Relaxed surfaces of Pd5Cd3 (I4/mmm)

Miller indices refer to the conventional cell with roughly a = 4.2 Å, c = 14.7 Å. A slab's termination, or an adsorbate's site, needn't be the most stable one. Unless it was free, the lattice is the bulk crystal's, which may come from another functional.

A (114) slab (15 Cd and 25 Pd atoms), relaxed in r2SCAN+rVV10:
40
Lattice="6.0177 0 0 3.0088 9.3278 0 0 0 23.5855" pbc="T T F"
Cd 3.009 4.612 7.033
Cd 6.018 4.65 7.086
Pd 1.504 2.271 7.216
Pd 4.514 2.271 7.216
Cd 6.018 9.225 7.158
Pd 4.483 6.927 7.321
Pd 7.552 6.927 7.321
Pd 3.009 9.276 7.304
Cd 6.018 2.663 9.444
Pd 4.506 4.987 9.45
Pd 7.53 4.987 9.45
Pd 1.52 0.331 9.516
Pd 4.498 0.331 9.516
Cd 3.009 2.682 9.452
Cd 3.009 7.332 9.586
Pd 6.018 7.333 9.558
Pd 1.499 3.111 11.726
Pd 4.518 3.111 11.726
Cd 3.009 0.779 11.792
Cd 6.018 0.784 11.793
Pd 3.009 5.446 11.793
Cd 6.018 5.446 11.793
Pd 4.518 7.78 11.86
Pd 7.517 7.78 11.86
Cd 3.009 3.559 14
Pd 6.018 3.558 14.028
Pd 1.489 1.233 14.07
Pd 4.529 1.233 14.07
Pd 4.506 5.904 14.136
Pd 7.53 5.904 14.136
Cd 3.009 8.209 14.134
Cd 6.018 8.229 14.142
Pd 3.009 1.615 16.281
Pd 1.535 3.964 16.264
Pd 4.483 3.964 16.264
Cd 6.018 1.667 16.427
Pd 4.514 8.621 16.37
Pd 7.522 8.621 16.37
Cd 6.018 6.241 16.5
Cd 3.009 6.279 16.553

A (116) slab (18 Cd and 30 Pd atoms), relaxed in r2SCAN+rVV10:
48
Lattice="6.0177 0 0 0 11.501 0 0 0 25.5556" pbc="T T F"
Cd 0 7.303 7.512
Cd 0 11.498 8.038
Pd 3.009 0.093 8.239
Pd 1.594 9.307 8.192
Pd 4.423 9.307 8.192
Pd 1.478 2.318 8.341
Pd 4.54 2.318 8.341
Cd 0 4.567 8.77
Cd 3.009 4.551 8.78
Pd 1.54 6.662 9.641
Pd 4.477 6.662 9.641
Pd 0 8.857 10.339
Cd 3.009 8.839 10.44
Pd 1.494 11.17 10.461
Pd 4.524 11.17 10.461
Cd 0 2.011 10.615
Cd 3.009 1.968 10.558
Pd 1.509 4.251 11.167
Pd 4.508 4.251 11.167
Cd 0 6.463 11.988
Pd 3.009 6.47 12.013
Pd 1.478 8.726 12.689
Pd 4.54 8.726 12.689
Cd 0 11.036 12.757
Cd 3.009 11.047 12.799
Pd 1.531 1.856 12.867
Pd 4.486 1.856 12.867
Pd 0 4.112 13.543
Cd 3.009 4.119 13.567
Pd 1.499 6.331 14.389
Pd 4.518 6.331 14.389
Cd 3.009 8.571 14.941
Cd 0 8.614 14.998
Cd 0 1.743 15.116
Pd 1.515 10.913 15.094
Pd 4.503 10.913 15.094
Pd 3.009 1.725 15.217
Pd 1.468 3.92 15.914
Pd 4.549 3.92 15.914
Cd 0 6.031 16.776
Cd 3.009 6.015 16.786
Pd 1.531 8.264 17.215
Pd 4.487 8.264 17.215
Pd 0 10.489 17.316
Pd 1.415 1.275 17.363
Pd 4.603 1.275 17.363
Cd 3.009 10.585 17.518
Cd 3.009 3.279 18.043

A (101) slab (18 Cd and 30 Pd atoms), relaxed in r2SCAN+rVV10:
48
Lattice="4.2552 0 0 0 14.8757 0 0 0 26.6121" pbc="T T F"
Cd 0 6.832 7.381
Pd 0 1.086 7.893
Pd 2.128 8.606 7.884
Cd 2.128 2.848 8.053
Cd 0 10.408 8.095
Pd 0 4.429 8.725
Pd 2.128 11.974 8.827
Pd 2.128 6.163 9.125
Pd 0 13.609 9.291
Pd 2.128 0.437 9.651
Pd 0 8.03 9.779
Cd 0 2.166 10.261
Cd 2.128 9.707 10.316
Pd 2.128 3.891 10.702
Pd 0 11.36 10.805
Cd 0 5.624 11.195
Cd 2.128 13.084 11.315
Pd 2.128 7.322 11.722
Pd 0 14.759 11.793
Cd 2.128 1.58 12.265
Cd 0 9.056 12.33
Pd 0 3.297 12.753
Pd 2.128 10.77 12.862
Pd 2.128 4.993 13.244
Pd 0 12.452 13.368
Pd 0 6.675 13.75
Pd 2.128 14.148 13.859
Cd 0 0.989 14.347
Cd 2.128 8.389 14.282
Pd 2.128 2.686 14.819
Pd 0 10.123 14.89
Cd 0 4.361 15.297
Cd 2.128 11.821 15.417
Pd 2.128 6.084 15.807
Pd 0 13.554 15.91
Cd 0 7.738 16.296
Cd 2.128 0.403 16.351
Pd 2.128 9.414 16.833
Pd 0 2.132 16.961
Pd 2.128 3.836 17.322
Pd 0 11.282 17.487
Pd 0 5.471 17.785
Pd 2.128 13.016 17.887
Cd 2.128 7.037 18.517
Cd 0 14.597 18.559
Pd 2.128 1.483 18.719
Pd 0 8.838 18.728
Cd 2.128 10.613 19.231
